Relaxed crystal structures

HfS2 (P42/mnm), relaxed in r2SCAN+rVV10:
{"group": "P4_2/mnm", "cell": {"a": 6.027, "c": 3.7}, "sites": [["Hf", "2a", 0, 0, 0], ["S", "4f", 0.3019, 0.3019, 0]]}

HfS2 (I41/amd), relaxed in r2SCAN+rVV10:
{"group": "I4_1/amd", "origin": 1, "cell": {"a": 5.025, "c": 10.947}, "sites": [["Hf", "4a", 0, 0, 0], ["S", "8e", 0, 0, 0.2296]]}

HfS2 (Pa-3), relaxed in r2SCAN+rVV10:
{"group": "Pa-3", "cell": {"a": 6.261}, "sites": [["Hf", "4a", 0, 0, 0], ["S", "8c", 0.3481, 0.3481, 0.3481]]}

HfS2 (Pca21), relaxed in r2SCAN+rVV10:
{"group": "Pca2_1", "cell": {"a": 6.356, "b": 6.025, "c": 6.128}, "sites": [["Hf", "4a", 0.0569, 0.7788, 0.03], ["S", "4a", 0.2518, 0.0643, 0.282], ["S", "4a", 0.6164, 0.4143, 0.6434]]}

HfS2 (Pnma), relaxed in r2SCAN+rVV10:
{"group": "Pnma", "cell": {"a": 6.771, "b": 3.857, "c": 8.109}, "sites": [["Hf", "4c", 0.246, 0.25, 0.1161], ["S", "4c", 0.3605, 0.25, 0.4216], ["S", "4c", 0.022, 0.75, 0.3444]]}

HfS2 (Pnma), relaxed in r2SCAN+rVV10:
{"group": "Pnma", "cell": {"a": 12.467, "b": 3.652, "c": 5.874}, "sites": [["Hf", "4c", 0.1266, 0.25, -0.0091], ["S", "4c", 0.9542, 0.25, 0.7637], ["S", "4c", 0.2932, 0.25, 0.2508]]}

HfS2 (Fd-3m), relaxed in r2SCAN+rVV10:
{"group": "Fd-3m", "origin": 2, "cell": {"a": 10.283}, "sites": [["Hf", "16d", 0.5, 0.5, 0.5], ["S", "32e", 0.2527, 0.2527, 0.2527]]}
